Relaxed surfaces of CaW3Ni2Ba6O18 (P-3m1)

Miller indices refer to the conventional cell with roughly a = 5.8 Å, c = 14.6 Å. A slab's termination, or an adsorbate's site, needn't be the most stable one. Unless it was free, the lattice is the bulk crystal's, which may come from another functional.

A (10-10) slab (12 Ba, 2 Ca, 4 Ni, 36 O and 6 W atoms), relaxed in r2SCAN:
60
Lattice="5.8326 0 0 0 14.3744 0 0 0 27.586" pbc="T T F"
O 5.765 1.59 7.787
Ba 2.913 2.239 7.81
O 4.502 3.747 8.929
O 1.288 3.755 8.881
W 5.827 2.371 9.415
Ni 5.827 5.013 9.799
O 2.914 8.553 9.918
Ba 5.829 8.466 9.991
O 1.446 1.401 10.136
O 4.443 1.397 10.241
O 1.484 6.236 10.462
O 4.35 6.237 10.466
Ca 2.906 0.085 11.243
O 0.025 3.575 11.176
Ba 2.908 3.75 11.238
W 2.914 7.214 11.249
O 0.002 10.72 11.42
Ba 2.905 10.657 11.558
O 4.416 13.016 12.128
O 1.532 8.281 12.194
O 4.296 8.285 12.193
O 1.405 13.02 12.157
O 2.918 6.034 12.783
Ba 5.816 1.531 12.864
W 5.818 12.047 12.869
Ba 5.831 5.84 12.981
O 2.894 1.329 13.096
Ni 5.83 9.349 13.068
O 1.318 10.809 13.724
O 4.495 10.804 13.704
O 1.583 3.577 13.883
O 4.238 3.563 13.879
Ni 2.914 5.032 14.524
O 5.801 13.047 14.501
Ba 2.915 8.546 14.619
W 2.902 2.333 14.727
Ba 2.896 12.858 14.722
O 5.831 8.343 14.813
O 1.38 6.094 15.401
O 4.449 6.097 15.405
O 4.302 1.343 15.452
O 1.481 1.374 15.454
Ba 5.823 3.724 16.037
O 2.915 3.658 16.176
W 5.832 7.168 16.348
Ba 5.82 10.638 16.353
O 2.993 10.807 16.422
Ca 5.826 14.297 16.357
O 1.44 8.144 17.127
O 4.404 8.144 17.139
O 1.599 13.001 17.272
O 4.425 12.967 17.535
Ba 2.914 5.915 17.605
O 0.003 5.828 17.678
Ni 2.91 9.371 17.794
W 2.916 12.019 18.177
O 1.567 10.651 18.626
O 4.177 10.617 18.753
Ba 5.823 12.113 19.812
O 2.778 12.8 19.799

A (10-10) slab with OH added as an adsorbate (12 Ba, 2 Ca, 1 H, 4 Ni, 37 O and 6 W atoms, net moment 1 μB), relaxed in r2SCAN with the first 18 atoms held:
62
Lattice="5.8326 0 0 0 14.3744 0 0 0 27.586" pbc="T T F"
Ba 2.914 2.327 6.476
O 5.579 1.56 6.564
O 1.218 3.764 7.552
O 4.457 3.7 7.763
W 0.004 2.336 8.175
Ni 5.82 4.992 8.552
O 1.574 1.407 8.693
Ba 5.83 8.45 8.731
O 2.929 8.538 8.655
O 4.595 1.36 9.173
O 1.493 6.227 9.201
O 4.361 6.222 9.22
O 0.129 3.557 9.919
Ca 2.907 0.095 9.973
Ba 2.906 3.732 10.003
W 2.918 7.203 9.991
O 0.007 10.718 10.151
Ba 2.899 10.648 10.283
O 4.374 12.973 10.84
O 1.542 8.286 10.919
O 4.303 8.29 10.916
O 1.371 13.048 10.895
O 2.928 6.037 11.539
W 5.798 12.042 11.593
Ba 5.795 1.534 11.679
Ba 0.018 5.835 11.732
Ni 0.001 9.348 11.787
O 2.848 1.286 11.886
O 4.482 10.803 12.45
O 1.309 10.841 12.469
O 4.227 3.529 12.648
O 1.576 3.577 12.664
O 5.741 13.071 13.22
Ni 2.927 5.026 13.302
Ba 2.873 12.939 13.335
Ba 2.929 8.501 13.354
W 2.874 2.331 13.527
O 0.024 8.307 13.466
O 1.428 6.102 14.144
O 4.257 1.294 14.235
O 1.433 1.383 14.241
O 4.495 6.081 14.158
Ba 5.819 3.751 14.836
O 2.921 3.636 14.95
W 0.03 7.179 15.05
Ba 5.795 10.601 15.037
Ca 5.788 14.266 15.119
O 2.959 10.654 15.304
O 1.48 8.249 15.749
O 4.476 8.213 15.78
O 1.739 13.035 15.791
O 0.065 5.902 16.424
O 4.492 12.846 16.432
Ba 2.928 6.054 16.494
Ni 2.836 9.342 16.665
W 2.83 12.058 16.897
O 1.419 10.755 17.312
O 3.982 10.522 17.587
O 2.787 8.146 18.1
O 2.561 12.836 18.496
H 3.505 8.503 18.632
Ba 5.715 11.895 18.709

A (10-10) slab with O added as an adsorbate (12 Ba, 2 Ca, 4 Ni, 37 O and 6 W atoms), relaxed in r2SCAN with the first 18 atoms held:
61
Lattice="5.8326 0 0 0 14.3744 0 0 0 27.586" pbc="T T F"
Ba 2.914 2.327 6.476
O 5.579 1.56 6.564
O 1.218 3.764 7.552
O 4.457 3.7 7.763
W 0.004 2.336 8.175
Ni 5.82 4.992 8.552
O 1.574 1.407 8.693
Ba 5.83 8.45 8.731
O 2.929 8.538 8.655
O 4.595 1.36 9.173
O 1.493 6.227 9.201
O 4.361 6.222 9.22
O 0.129 3.557 9.919
Ca 2.907 0.095 9.973
Ba 2.906 3.732 10.003
W 2.918 7.203 9.991
O 0.007 10.718 10.151
Ba 2.899 10.648 10.283
O 4.383 13 10.838
O 1.54 8.276 10.932
O 4.299 8.28 10.929
O 1.367 13.063 10.891
O 2.924 6.022 11.532
W 5.795 12.056 11.598
Ba 5.777 1.514 11.664
O 2.852 1.337 11.797
Ba 0.015 5.87 11.783
Ni 5.828 9.355 11.804
O 4.484 10.807 12.427
O 1.304 10.84 12.459
O 4.207 3.557 12.675
O 1.616 3.626 12.757
O 5.743 13.084 13.222
Ni 2.945 5.104 13.324
W 2.863 2.281 13.396
Ba 2.923 8.553 13.38
Ba 2.868 12.82 13.45
O 5.815 8.354 13.53
O 1.445 1.359 14.142
O 4.244 1.372 14.214
O 4.484 6.081 14.203
O 1.422 6.167 14.167
O 2.775 3.682 15.017
Ba 5.77 3.743 14.971
W 0.028 7.216 15.112
Ba 5.81 10.663 15.104
Ca 5.794 14.313 15.136
O 3.036 10.855 15.166
O 1.433 8.261 15.842
O 4.417 8.203 15.868
O 1.662 13.052 15.917
O 3.475 3.474 16.303
O 4.475 13 16.396
O 0.083 5.943 16.475
Ba 2.927 5.982 16.495
Ni 2.902 9.433 16.534
W 2.901 12.085 16.93
O 1.528 10.728 17.335
O 4.12 10.659 17.544
O 2.652 12.865 18.533
Ba 5.812 12.109 18.626

A (10-10) slab with O added as an adsorbate (12 Ba, 2 Ca, 4 Ni, 37 O and 6 W atoms), relaxed in r2SCAN with the first 18 atoms held:
61
Lattice="5.8326 0 0 0 14.3744 0 0 0 27.586" pbc="T T F"
Ba 2.914 2.327 6.476
O 5.579 1.56 6.564
O 1.218 3.764 7.552
O 4.457 3.7 7.763
W 0.004 2.336 8.175
Ni 5.82 4.992 8.552
O 1.574 1.407 8.693
Ba 5.83 8.45 8.731
O 2.929 8.538 8.655
O 4.595 1.36 9.173
O 1.493 6.227 9.201
O 4.361 6.222 9.22
O 0.129 3.557 9.919
Ca 2.907 0.095 9.973
Ba 2.906 3.732 10.003
W 2.918 7.203 9.991
O 0.007 10.718 10.151
Ba 2.899 10.648 10.283
O 4.377 12.973 10.833
O 1.541 8.286 10.92
O 4.302 8.289 10.917
O 1.374 13.047 10.893
O 2.926 6.035 11.538
W 5.799 12.044 11.592
Ba 5.799 1.532 11.679
Ba 0.015 5.832 11.73
Ni 0 9.349 11.789
O 2.855 1.284 11.887
O 4.483 10.806 12.449
O 1.309 10.842 12.47
O 4.23 3.533 12.647
O 1.577 3.571 12.666
O 5.739 13.078 13.214
Ni 2.925 5.025 13.3
Ba 2.881 12.945 13.328
Ba 2.93 8.507 13.356
W 2.883 2.331 13.527
O 0.008 8.309 13.471
O 1.414 6.098 14.14
O 4.273 1.302 14.233
O 1.45 1.377 14.248
O 4.485 6.08 14.159
Ba 5.821 3.745 14.838
O 2.923 3.638 14.948
W 0.023 7.175 15.049
Ba 5.81 10.606 15.043
Ca 5.806 14.265 15.123
O 2.986 10.627 15.308
O 1.471 8.243 15.738
O 4.463 8.203 15.797
O 1.732 12.974 15.757
O 0.062 5.898 16.424
O 4.485 12.885 16.434
Ba 2.932 6.048 16.492
Ni 2.856 9.334 16.686
W 2.857 12.064 16.898
O 1.457 10.709 17.311
O 4.016 10.571 17.569
O 2.776 8.232 18.039
O 2.501 12.851 18.472
Ba 5.772 11.797 18.759

A (10-10) slab with O2H added as an adsorbate (12 Ba, 2 Ca, 1 H, 4 Ni, 38 O and 6 W atoms, net moment 1 μB), relaxed in r2SCAN with the first 18 atoms held:
63
Lattice="5.8326 0 0 0 14.3744 0 0 0 27.586" pbc="T T F"
Ba 2.914 2.327 6.476
O 5.579 1.56 6.564
O 1.218 3.764 7.552
O 4.457 3.7 7.763
W 0.004 2.336 8.175
Ni 5.82 4.992 8.552
O 1.574 1.407 8.693
Ba 5.83 8.45 8.731
O 2.929 8.538 8.655
O 4.595 1.36 9.173
O 1.493 6.227 9.201
O 4.361 6.222 9.22
O 0.129 3.557 9.919
Ca 2.907 0.095 9.973
Ba 2.906 3.732 10.003
W 2.918 7.203 9.991
O 0.007 10.718 10.151
Ba 2.899 10.648 10.283
O 1.539 8.286 10.919
O 4.298 8.291 10.916
O 1.39 13.024 10.898
O 4.399 13.002 10.887
O 2.922 6.042 11.539
W 5.811 12.03 11.609
Ba 5.793 1.534 11.675
Ba 0.009 5.831 11.734
Ni 5.83 9.341 11.786
O 2.839 1.3 11.869
O 4.49 10.798 12.441
O 1.321 10.815 12.48
O 4.222 3.528 12.643
O 1.571 3.586 12.652
Ni 2.913 5.026 13.298
Ba 2.925 8.483 13.344
Ba 2.892 12.934 13.34
O 5.795 13.035 13.261
W 2.867 2.334 13.514
O 5.81 8.304 13.465
O 1.389 6.094 14.145
O 4.447 6.079 14.146
O 4.237 1.279 14.225
O 1.411 1.403 14.211
Ba 5.803 3.752 14.827
O 2.91 3.636 14.947
W 5.824 7.18 15.052
Ba 0.002 10.605 15.053
Ca 5.812 14.289 15.125
O 3.179 10.924 15.303
O 1.408 8.241 15.744
O 4.411 8.202 15.787
O 1.894 13.286 15.908
O 0.014 5.892 16.415
Ba 2.895 6.027 16.47
O 4.693 12.84 16.542
Ni 2.884 9.332 16.641
W 2.943 12.152 16.853
O 1.577 10.834 17.261
O 4.192 10.521 17.77
O 2.738 8.105 18.245
O 2.733 12.815 18.535
H 3.827 10.045 18.556
Ba 0.114 12.105 18.755
O 3.11 8.681 19.374

A (10-10) slab with O2H added as an adsorbate (12 Ba, 2 Ca, 1 H, 4 Ni, 38 O and 6 W atoms, net moment 1 μB), relaxed in r2SCAN with the first 18 atoms held:
63
Lattice="5.8326 0 0 0 14.3744 0 0 0 27.586" pbc="T T F"
Ba 2.914 2.327 6.476
O 5.579 1.56 6.564
O 1.218 3.764 7.552
O 4.457 3.7 7.763
W 0.004 2.336 8.175
Ni 5.82 4.992 8.552
O 1.574 1.407 8.693
Ba 5.83 8.45 8.731
O 2.929 8.538 8.655
O 4.595 1.36 9.173
O 1.493 6.227 9.201
O 4.361 6.222 9.22
O 0.129 3.557 9.919
Ca 2.907 0.095 9.973
Ba 2.906 3.732 10.003
W 2.918 7.203 9.991
O 0.007 10.718 10.151
Ba 2.899 10.648 10.283
O 4.382 12.981 10.846
O 1.541 8.285 10.918
O 4.3 8.291 10.913
O 1.38 13.041 10.894
O 2.929 6.037 11.541
W 5.802 12.04 11.594
Ba 5.801 1.532 11.682
Ba 0.016 5.83 11.73
Ni 5.832 9.347 11.785
O 2.855 1.282 11.891
O 4.483 10.809 12.447
O 1.308 10.835 12.469
O 4.232 3.528 12.653
O 1.579 3.574 12.669
O 5.754 13.069 13.225
Ni 2.926 5.026 13.309
Ba 2.931 8.49 13.346
Ba 2.877 12.947 13.334
W 2.882 2.332 13.533
O 5.827 8.301 13.457
O 1.418 6.106 14.136
O 4.265 1.293 14.242
O 1.441 1.38 14.244
O 4.489 6.07 14.162
Ba 5.826 3.748 14.845
O 2.921 3.636 14.955
W 0.025 7.17 15.042
Ba 5.793 10.597 15.022
Ca 5.805 14.262 15.126
O 2.997 10.67 15.291
O 1.456 8.271 15.725
O 4.448 8.195 15.782
O 1.786 13.058 15.814
O 0.072 5.906 16.419
Ba 2.963 6.07 16.545
O 4.531 12.827 16.45
Ni 2.82 9.341 16.629
W 2.86 12.045 16.899
O 1.433 10.755 17.28
O 4.012 10.474 17.59
O 2.58 8.213 18.095
H 4.36 8.68 18.464
O 2.6 12.794 18.513
O 3.877 7.847 18.633
Ba 5.739 11.888 18.718

A (10-10) slab with O2H added as an adsorbate (12 Ba, 2 Ca, 1 H, 4 Ni, 38 O and 6 W atoms, net moment 1 μB), relaxed in r2SCAN with the first 18 atoms held:
63
Lattice="5.8326 0 0 0 14.3744 0 0 0 27.586" pbc="T T F"
Ba 2.914 2.327 6.476
O 5.579 1.56 6.564
O 1.218 3.764 7.552
O 4.457 3.7 7.763
W 0.004 2.336 8.175
Ni 5.82 4.992 8.552
O 1.574 1.407 8.693
Ba 5.83 8.45 8.731
O 2.929 8.538 8.655
O 4.595 1.36 9.173
O 1.493 6.227 9.201
O 4.361 6.222 9.22
O 0.129 3.557 9.919
Ca 2.907 0.095 9.973
Ba 2.906 3.732 10.003
W 2.918 7.203 9.991
O 0.007 10.718 10.151
Ba 2.899 10.648 10.283
O 4.38 12.98 10.845
O 1.54 8.284 10.919
O 4.3 8.291 10.913
O 1.376 13.044 10.895
O 2.929 6.036 11.54
W 5.801 12.041 11.594
Ba 5.796 1.534 11.682
Ba 0.016 5.831 11.73
Ni 5.83 9.347 11.786
O 2.851 1.284 11.889
O 4.481 10.807 12.447
O 1.309 10.837 12.469
O 4.228 3.528 12.654
O 1.576 3.575 12.668
O 5.752 13.067 13.225
Ni 2.924 5.026 13.307
Ba 2.925 8.49 13.348
Ba 2.878 12.94 13.336
W 2.878 2.331 13.532
O 5.829 8.305 13.461
O 1.421 6.11 14.132
O 4.261 1.292 14.241
O 1.438 1.379 14.243
O 4.491 6.071 14.162
Ba 5.824 3.746 14.845
O 2.919 3.636 14.954
W 0.023 7.169 15.041
Ba 5.791 10.598 15.025
Ca 5.799 14.261 15.124
O 2.983 10.663 15.292
O 1.46 8.269 15.725
O 4.453 8.195 15.79
O 1.768 13.051 15.817
O 0.081 5.903 16.417
O 4.519 12.823 16.435
Ba 2.95 6.06 16.541
Ni 2.816 9.337 16.635
W 2.852 12.04 16.897
O 1.425 10.752 17.291
O 4.008 10.476 17.581
O 2.583 8.207 18.1
H 4.407 8.58 18.412
O 2.61 12.794 18.51
O 3.875 7.789 18.614
Ba 5.724 11.893 18.714

A (10-10) slab (12 Ba, 2 Ca, 4 Ni, 36 O and 6 W atoms), relaxed in r2SCAN with the first 18 atoms held:
60
Lattice="5.8326 0 0 0 14.3744 0 0 0 27.586" pbc="T T F"
Ba 2.914 2.327 6.476
O 5.579 1.56 6.564
O 1.218 3.764 7.552
O 4.457 3.7 7.763
W 0.004 2.336 8.175
Ni 5.82 4.992 8.552
O 1.574 1.407 8.693
Ba 5.83 8.45 8.731
O 2.929 8.538 8.655
O 4.595 1.36 9.173
O 1.493 6.227 9.201
O 4.361 6.222 9.22
O 0.129 3.557 9.919
Ca 2.907 0.095 9.973
Ba 2.906 3.732 10.003
W 2.918 7.203 9.991
O 0.007 10.718 10.151
Ba 2.899 10.648 10.283
O 1.538 8.28 10.93
O 4.302 8.281 10.931
O 1.378 13.041 10.882
O 4.384 12.986 10.851
O 2.918 6.035 11.532
W 5.805 12.048 11.592
Ba 5.801 1.524 11.662
Ba 0.008 5.836 11.729
Ni 0 9.349 11.806
O 2.853 1.32 11.858
O 4.492 10.796 12.433
O 1.313 10.824 12.459
O 1.576 3.585 12.649
O 4.229 3.557 12.624
O 5.77 13.06 13.225
Ni 2.916 5.032 13.276
Ba 2.924 8.546 13.353
Ba 2.885 12.858 13.421
W 2.888 2.333 13.491
O 0.002 8.346 13.549
O 4.294 1.339 14.201
O 1.467 1.395 14.232
O 1.385 6.1 14.15
O 4.455 6.1 14.152
Ba 5.815 3.733 14.799
O 2.923 3.663 14.931
W 0.002 7.178 15.091
Ba 5.823 10.65 15.079
Ca 5.823 14.286 15.108
O 3.046 10.825 15.163
O 1.445 8.159 15.861
O 4.409 8.154 15.88
O 1.68 13.021 15.909
O 0.013 5.844 16.427
Ba 2.913 5.932 16.351
O 4.492 12.973 16.391
Ni 2.903 9.389 16.529
W 2.921 12.045 16.908
O 1.541 10.681 17.318
O 4.134 10.617 17.531
O 2.661 12.82 18.518
Ba 5.83 12.051 18.608
